Relaxed structures: P63/mmc Hf(10-11) on Amm2 BaTiO3(010)

5 cells of Hf(10-11) on 4 of BaTiO3(010), with [1-543] along [20-1]; the film is strained by −0.2% and −0.8% in the plane and +0.4% along its normal. The learned potential PET-MAD placed the film on the substrate, for up to three pairs of terminations. DFT then relaxed up to 6 Å on each side of the interface, with the rest of the substrate held and the rest of the film rigid, and the same atoms of each slab alone.

The interface (Ba28Hf50O84Ti28), relaxed in r2SCAN+rVV10:
190
Lattice="7.9432 5.6833 0 -7.9432 5.6833 0 0 0 44.8" pbc="T T F"
O -5.96 7.101 6.979
O -1.988 7.101 6.979
O 1.984 7.101 6.979
O 5.955 7.101 6.979
Ba 0.003 0.006 8.039
Ba -3.968 5.689 8.039
Ba 0.003 5.689 8.039
Ba 3.975 5.689 8.039
O -3.977 3.015 8.136
O -0.005 3.015 8.136
O 3.967 3.015 8.136
O -0.005 8.698 8.136
Ti -1.976 2.628 8.222
Ti 1.995 2.628 8.222
Ti -1.976 8.311 8.222
Ti 1.995 8.311 8.222
O -5.961 4.432 9.523
O -1.989 4.432 9.523
O 1.982 4.432 9.523
O 5.954 4.432 9.523
O -1.985 1.513 9.642
O 1.986 1.513 9.642
O -1.985 7.196 9.642
O 1.986 7.196 9.642
O -0.003 0.065 10.972
Ba -3.969 2.854 11.022
Ba 0.003 2.854 11.022
Ba 3.975 2.854 11.022
Ti -5.951 5.599 10.968
Ti -1.98 5.599 10.968
Ti 1.992 5.599 10.968
Ti 5.964 5.599 10.968
O -3.975 5.748 10.972
O -0.003 5.748 10.972
O 3.968 5.748 10.972
Ba 0.003 8.537 11.022
O -1.986 1.513 12.432
O 1.986 1.513 12.432
O -5.957 4.355 12.385
O -1.986 4.354 12.385
O 1.986 4.354 12.385
O 5.957 4.354 12.385
O -1.986 7.196 12.432
O 1.986 7.196 12.432
Ba 0 0.008 13.826
Ti -1.986 2.783 13.826
Ti 1.986 2.783 13.826
O -3.972 2.919 13.826
O 0 2.919 13.826
O 3.972 2.919 13.826
Ba -3.972 5.691 13.826
Ba 0 5.691 13.826
Ba 3.972 5.691 13.826
Ti -1.986 8.466 13.826
Ti 1.986 8.466 13.826
O 0 8.603 13.826
O -1.986 1.513 15.22
O 1.986 1.513 15.22
O -1.986 7.196 15.22
O 1.986 7.196 15.22
O -5.957 4.355 15.266
O -1.986 4.354 15.266
O 1.986 4.354 15.266
O 5.957 4.354 15.266
O 0 0.078 16.66
Ba -3.972 2.849 16.66
Ba 0 2.849 16.66
Ba 3.972 2.849 16.66
Ti -5.957 5.625 16.66
Ti -1.986 5.625 16.66
Ti 1.986 5.625 16.66
Ti 5.957 5.625 16.66
O -3.972 5.761 16.66
O 0 5.761 16.66
O 3.972 5.761 16.66
Ba 0 8.532 16.66
O -1.986 1.513 18.1
O 1.986 1.513 18.1
O -5.957 4.355 18.054
O -1.986 4.354 18.054
O 1.986 4.354 18.054
O 5.957 4.354 18.054
O -1.986 7.196 18.1
O 1.986 7.196 18.1
Ba 0 0.008 19.494
Ti -1.986 2.783 19.494
Ti 1.986 2.783 19.494
O -3.972 2.919 19.494
O 0 2.919 19.494
O 3.972 2.919 19.494
Ba -3.972 5.691 19.494
Ba 0 5.691 19.494
Ba 3.972 5.691 19.494
Ti -1.986 8.466 19.494
Ti 1.986 8.466 19.494
O 0 8.603 19.494
O 1.985 1.465 20.947
O 1.986 7.133 20.941
O -1.99 1.459 20.952
O -5.957 4.312 20.995
O -1.981 4.308 21.007
O 1.986 4.301 21.002
O 5.952 4.308 21.009
O -1.983 7.142 20.953
Ba -3.959 2.881 22.255
Ba -0.006 2.868 22.274
Ba 3.975 2.868 22.276
Ti -5.958 5.706 22.279
Ti -1.983 5.703 22.283
Ti 1.986 5.699 22.256
Ti 5.956 5.702 22.285
Ba -0.013 8.565 22.259
O -0.007 0.064 22.394
O -3.964 5.749 22.397
O 0.009 5.737 22.403
O 3.963 5.734 22.408
O -5.958 4.316 23.833
O 1.988 7.152 23.827
O -1.998 1.444 23.889
O 1.982 1.442 23.884
O -1.977 4.292 23.896
O 1.976 4.284 23.923
O 5.955 4.291 23.896
O -1.967 7.131 23.887
Ti 1.988 8.559 24.984
Ba 0.002 0.066 25.11
Ti -2.033 2.876 25.099
Ti 1.973 2.876 25.09
Ba 0.002 5.688 25.126
Ba 3.963 5.679 25.13
Ba -3.971 5.754 25.104
Ti -1.96 8.561 25.099
O -4.052 3.024 25.376
O 0.091 8.697 25.385
O -0.035 2.8 25.538
O -3.935 8.49 25.513
O -1.499 7.404 26.823
O 1.997 7.393 26.774
O 5.455 7.399 26.824
O -5.955 6.53 27.085
Hf 0.271 8.398 27.609
Hf 3.701 8.396 27.62
Hf -1.025 2.849 27.868
Hf -2.938 8.53 27.889
Hf 1.988 2.692 28.029
Hf -1.362 5.827 28.373
Hf 1.965 5.787 28.379
Hf 5.362 5.826 28.368
Hf -7.465 5.676 28.473
Hf -4.462 5.676 28.452
Hf -2.728 3.932 30.285
Hf 0.4 4.033 30.291
Hf 3.571 4.037 30.284
Hf -1.25 9.616 30.295
Hf 1.99 9.616 30.28
Hf 0.367 7.036 30.644
Hf 3.6 7.034 30.642
Hf -1.133 1.343 30.708
Hf -2.85 7.025 30.701
Hf -5.959 7.046 30.814
Hf -4.373 5.277 32.723
Hf -1.195 5.277 32.723
Hf 1.982 5.277 32.723
Hf 5.159 5.277 32.723
Hf 0.393 10.96 32.723
Hf -2.784 2.655 33.127
Hf 0.393 2.655 33.127
Hf 3.57 2.655 33.127
Hf -1.195 8.338 33.127
Hf 1.982 8.338 33.127
Hf -1.197 0.876 35.145
Hf -5.963 6.559 35.145
Hf -2.785 6.559 35.145
Hf 0.392 6.559 35.145
Hf 3.569 6.559 35.145
Hf -4.364 3.939 35.62
Hf -1.187 3.939 35.62
Hf 1.99 3.939 35.62
Hf 5.168 3.939 35.62
Hf 0.402 9.623 35.62
Hf -2.781 2.074 37.516
Hf 0.397 2.074 37.516
Hf -4.369 7.757 37.516
Hf -1.192 7.757 37.516
Hf 1.985 7.757 37.516
Hf -5.957 5.195 37.878
Hf -2.779 5.195 37.878
Hf 0.398 5.195 37.878
Hf 3.575 5.195 37.878
Hf 6.753 5.195 37.878

The strained slab of P63/mmc Hf(10-11) alone (Hf50), relaxed in r2SCAN+rVV10:
50
Lattice="7.9432 5.6833 0 -7.9432 5.6833 0 0 0 23.04" pbc="T T F"
Hf -1.31 2.558 6.542
Hf 1.868 2.558 6.542
Hf -2.898 8.241 6.542
Hf 0.279 8.241 6.542
Hf 3.456 8.241 6.542
Hf -7.664 5.674 6.94
Hf -4.487 5.674 6.94
Hf -1.31 5.674 6.94
Hf 1.868 5.674 6.94
Hf 5.045 5.674 6.94
Hf -2.898 3.822 8.868
Hf 0.279 3.822 8.868
Hf 3.456 3.822 8.868
Hf -1.31 9.505 8.868
Hf 1.868 9.505 8.868
Hf -1.31 1.212 9.278
Hf -6.075 6.895 9.278
Hf -2.898 6.895 9.278
Hf 0.279 6.895 9.278
Hf 3.456 6.895 9.278
Hf -4.487 5.175 11.319
Hf -1.31 5.175 11.319
Hf 1.867 5.175 11.319
Hf 5.045 5.175 11.319
Hf 0.279 10.859 11.319
Hf -2.898 2.553 11.723
Hf 0.279 2.553 11.723
Hf 3.456 2.553 11.723
Hf -1.31 8.236 11.723
Hf 1.867 8.236 11.723
Hf -6.077 6.457 13.741
Hf -2.9 6.457 13.741
Hf 0.278 6.457 13.741
Hf 3.455 6.457 13.741
Hf 6.632 6.457 13.741
Hf -4.479 3.838 14.216
Hf -1.301 3.838 14.216
Hf 1.876 3.838 14.216
Hf 5.053 3.838 14.216
Hf 0.287 9.521 14.216
Hf 0.282 1.972 16.112
Hf -4.484 7.655 16.112
Hf -1.306 7.655 16.112
Hf 1.871 7.655 16.112
Hf 5.048 7.655 16.112
Hf -6.071 5.093 16.474
Hf -2.894 5.093 16.474
Hf 0.284 5.093 16.474
Hf 3.461 5.093 16.474
Hf 6.638 5.093 16.474
